Relaxed surfaces of Sc2Ni2SnTe (I-42d)

Miller indices refer to the conventional cell with roughly a = 6.0 Å, c = 12.1 Å. A slab's termination, or an adsorbate's site, needn't be the most stable one. Unless it was free, the lattice is the bulk crystal's, which may come from another functional.

A (101) slab (16 Ni, 16 Sc, 8 Sn and 8 Te atoms), relaxed in RPBE:
48
Lattice="6.1856 0 0 0 13.8834 0 0 0 25.9754" pbc="T T F"
Ni 1.638 10.187 7.735
Te 3.22 8.238 7.993
Te 0.079 1.442 8.089
Sc 3.167 1.58 8.416
Sc 0.042 8.437 8.362
Ni 1.565 6.32 8.957
Ni 4.647 13.34 8.985
Sn 6.15 11.226 9.406
Sn 3.066 4.242 9.464
Sc 6.133 4.18 9.521
Sc 3.085 11.167 9.583
Ni 4.629 9.056 10.244
Ni 1.522 2.128 10.282
Sc 3.059 6.932 10.843
Sc 6.154 0.001 10.859
Sn 6.134 6.923 10.928
Sn 3.037 0.017 10.963
Ni 4.632 4.867 11.618
Ni 1.53 11.819 11.629
Sc 6.172 9.707 12.212
Sc 3.076 2.777 12.255
Te 6.155 2.812 12.317
Te 3.067 9.751 12.306
Ni 4.641 0.732 13.003
Ni 1.548 7.665 12.972
Te 3.062 5.585 13.659
Sc 6.168 5.621 13.72
Te 6.16 12.53 13.669
Sc 3.079 12.574 13.764
Ni 4.623 10.462 14.346
Ni 1.539 3.531 14.358
Sn 3.042 1.475 15.047
Sn 6.129 8.381 15.013
Sc 6.152 1.465 15.132
Sc 3.061 8.397 15.116
Ni 4.615 6.27 15.693
Ni 1.536 13.225 15.732
Sc 6.178 11.114 16.393
Sc 3.041 4.217 16.455
Sn 6.159 4.156 16.512
Sn 3.057 11.055 16.569
Ni 4.658 2.078 17.019
Ni 1.554 8.941 16.99
Sc 0.074 6.817 17.559
Sc 3.135 13.844 17.614
Te 3.172 6.956 17.887
Te 0.127 0.16 17.982
Ni 4.731 12.094 18.241

A (101) slab with H added as an adsorbate (1 H, 16 Ni, 16 Sc, 8 Sn and 8 Te atoms, net moment 0.1 μB), relaxed in RPBE with the first 35 atoms held:
49
Lattice="6.1856 0 0 0 13.8834 0 0 0 25.9754" pbc="T T F"
Ni 1.638 10.187 6.485
Te 3.22 8.238 6.743
Te 0.079 1.442 6.839
Sc 0.042 8.437 7.112
Sc 3.167 1.58 7.166
Ni 1.565 6.32 7.707
Ni 4.647 13.34 7.735
Sn 3.066 4.242 8.214
Sn 6.15 11.226 8.156
Sc 6.133 4.18 8.271
Sc 3.085 11.167 8.333
Ni 1.522 2.128 9.032
Ni 4.629 9.056 8.994
Sc 6.154 0.001 9.609
Sc 3.059 6.932 9.593
Sn 3.037 0.017 9.713
Sn 6.134 6.923 9.678
Ni 4.632 4.867 10.368
Ni 1.53 11.819 10.379
Sc 3.076 2.777 11.005
Sc 6.172 9.707 10.962
Te 6.155 2.812 11.067
Te 3.067 9.751 11.056
Ni 1.548 7.665 11.722
Ni 4.641 0.732 11.753
Te 3.062 5.585 12.409
Te 6.16 12.53 12.419
Sc 6.168 5.621 12.47
Sc 3.079 12.574 12.514
Ni 1.539 3.531 13.108
Ni 4.623 10.462 13.096
Sn 3.042 1.475 13.797
Sn 6.129 8.381 13.763
Sc 6.152 1.465 13.882
Sc 3.061 8.397 13.866
Ni 4.601 6.255 14.456
Ni 1.512 13.237 14.493
Sn 6.109 4.134 15.225
Sc 6.145 11.136 15.165
Sn 3.03 11.103 15.32
Sc 2.992 4.141 15.354
Ni 1.548 8.948 15.744
Ni 4.545 2.135 15.877
Sc 0.059 6.802 16.308
Sc 3.072 0.099 16.44
Te 3.151 6.955 16.627
Te 0.059 0.177 16.684
H 3.289 2.309 16.875
Ni 4.678 12.123 17.006

A (101) slab with H added as an adsorbate (1 H, 16 Ni, 16 Sc, 8 Sn and 8 Te atoms, net moment 1 μB), relaxed in RPBE with the first 35 atoms held:
49
Lattice="6.1856 0 0 0 13.8834 0 0 0 25.9754" pbc="T T F"
Ni 1.638 10.187 6.485
Te 3.22 8.238 6.743
Te 0.079 1.442 6.839
Sc 0.042 8.437 7.112
Sc 3.167 1.58 7.166
Ni 1.565 6.32 7.707
Ni 4.647 13.34 7.735
Sn 3.066 4.242 8.214
Sn 6.15 11.226 8.156
Sc 6.133 4.18 8.271
Sc 3.085 11.167 8.333
Ni 1.522 2.128 9.032
Ni 4.629 9.056 8.994
Sc 6.154 0.001 9.609
Sc 3.059 6.932 9.593
Sn 3.037 0.017 9.713
Sn 6.134 6.923 9.678
Ni 4.632 4.867 10.368
Ni 1.53 11.819 10.379
Sc 3.076 2.777 11.005
Sc 6.172 9.707 10.962
Te 6.155 2.812 11.067
Te 3.067 9.751 11.056
Ni 1.548 7.665 11.722
Ni 4.641 0.732 11.753
Te 3.062 5.585 12.409
Te 6.16 12.53 12.419
Sc 6.168 5.621 12.47
Sc 3.079 12.574 12.514
Ni 1.539 3.531 13.108
Ni 4.623 10.462 13.096
Sn 3.042 1.475 13.797
Sn 6.129 8.381 13.763
Sc 6.152 1.465 13.882
Sc 3.061 8.397 13.866
Ni 4.62 6.253 14.471
Ni 1.51 13.236 14.486
Sn 5.966 4.102 15.097
Sc 6.146 11.138 15.153
Sc 2.944 4.209 15.294
Sn 3.025 11.076 15.317
Ni 4.574 2.092 15.803
Ni 1.545 8.937 15.758
H 1.071 4.892 16.335
Sc 0.153 6.821 16.296
Sc 3.078 0.013 16.398
Te 0.064 0.185 16.721
Te 3.242 7.031 16.656
Ni 4.689 12.104 16.994

A (100) slab (12 Ni, 12 Sc, 6 Sn and 6 Te atoms), relaxed in RPBE:
36
Lattice="6.1856 0 0 0 12.4294 0 0 0 24.2419" pbc="T T F"
Ni 4.604 1.631 7.701
Ni 1.594 10.771 7.843
Sn 6.173 0.007 8.896
Sc 6.179 3.076 9.042
Sn 3.018 3.194 8.951
Te 0.001 6.227 8.992
Te 3.164 9.211 8.97
Sc 3.092 0.121 9.059
Sc 3.107 6.106 9.136
Sc 6.177 9.368 9.129
Ni 1.52 1.559 10.608
Ni 4.65 4.668 10.613
Ni 1.565 7.761 10.59
Ni 4.639 10.88 10.592
Te 0 3.107 12.121
Sc 3.093 3.164 12.121
Sn 3.093 6.213 12.121
Sc 0 6.275 12.121
Sn 0 9.317 12.121
Sc 3.093 9.265 12.121
Sc 0 12.368 12.121
Te 3.093 12.427 12.121
Ni 4.665 1.559 13.634
Ni 1.535 4.668 13.629
Ni 4.621 7.761 13.652
Ni 1.547 10.88 13.65
Sc 3.078 6.106 15.105
Sc 0.009 9.368 15.113
Sc 3.093 0.121 15.183
Sc 0.007 3.076 15.2
Te 6.184 6.227 15.25
Sn 0.013 0.007 15.346
Sn 3.167 3.194 15.291
Te 3.021 9.211 15.272
Ni 4.592 10.771 16.399
Ni 1.582 1.631 16.54

A (100) slab with H added as an adsorbate (1 H, 12 Ni, 12 Sc, 6 Sn and 6 Te atoms, net moment 0.3 μB), relaxed in RPBE with the first 22 atoms held:
37
Lattice="6.1856 0 0 0 12.4294 0 0 0 24.2419" pbc="T T F"
Ni 4.604 1.631 6.451
Ni 1.594 10.771 6.593
Sn 6.173 0.007 7.646
Sn 3.018 3.194 7.701
Te 0.001 6.227 7.742
Te 3.164 9.211 7.72
Sc 3.092 0.121 7.809
Sc 6.179 3.076 7.792
Sc 3.107 6.106 7.886
Sc 6.177 9.368 7.879
Ni 1.565 7.761 9.34
Ni 4.639 10.88 9.342
Ni 1.52 1.559 9.358
Ni 4.65 4.668 9.363
Te 0 3.107 10.871
Sc 3.093 3.164 10.871
Sn 3.093 6.213 10.871
Sc 0 6.275 10.871
Sn 0 9.317 10.871
Sc 3.093 9.265 10.871
Sc 0 12.368 10.871
Te 3.093 12.427 10.871
Ni 4.645 1.559 12.386
Ni 1.538 4.661 12.384
Ni 4.622 7.742 12.407
Ni 1.577 10.881 12.389
Sc 3.109 0.057 13.949
Sc 3.048 6.147 13.855
Sc 6.164 3.047 13.952
Sn 3.123 3.166 14.039
Te 6.167 6.171 13.981
Sc 0.129 9.267 13.961
Te 3.112 9.291 13.98
Sn 6.178 12.406 14.027
Ni 4.81 10.646 15.235
Ni 1.523 1.606 15.309
H 5.845 9.595 15.93

A (100) slab with H added as an adsorbate (1 H, 12 Ni, 12 Sc, 6 Sn and 6 Te atoms, net moment 0.3 μB), relaxed in RPBE with the first 22 atoms held:
37
Lattice="6.1856 0 0 0 12.4294 0 0 0 24.2419" pbc="T T F"
Ni 4.604 1.631 6.451
Ni 1.594 10.771 6.593
Sn 6.173 0.007 7.646
Sn 3.018 3.194 7.701
Te 0.001 6.227 7.742
Te 3.164 9.211 7.72
Sc 3.092 0.121 7.809
Sc 6.179 3.076 7.792
Sc 3.107 6.106 7.886
Sc 6.177 9.368 7.879
Ni 1.565 7.761 9.34
Ni 4.639 10.88 9.342
Ni 1.52 1.559 9.358
Ni 4.65 4.668 9.363
Te 0 3.107 10.871
Sc 3.093 3.164 10.871
Sn 3.093 6.213 10.871
Sc 0 6.275 10.871
Sn 0 9.317 10.871
Sc 3.093 9.265 10.871
Sc 0 12.368 10.871
Te 3.093 12.427 10.871
Ni 4.672 1.556 12.383
Ni 1.522 4.641 12.377
Ni 4.627 7.787 12.396
Ni 1.554 10.879 12.397
Sc 3.117 0.095 13.926
Te 6.18 6.213 13.949
Sc 0.028 9.345 13.87
Sc 0.001 3.082 13.958
Sn 3.147 3.157 14.001
Sc 3.101 6.145 14.034
Te 3.037 9.264 13.987
Sn 0.03 0.002 14.062
Ni 4.612 10.797 15.18
Ni 1.595 1.605 15.314
H 3.022 6.497 15.852
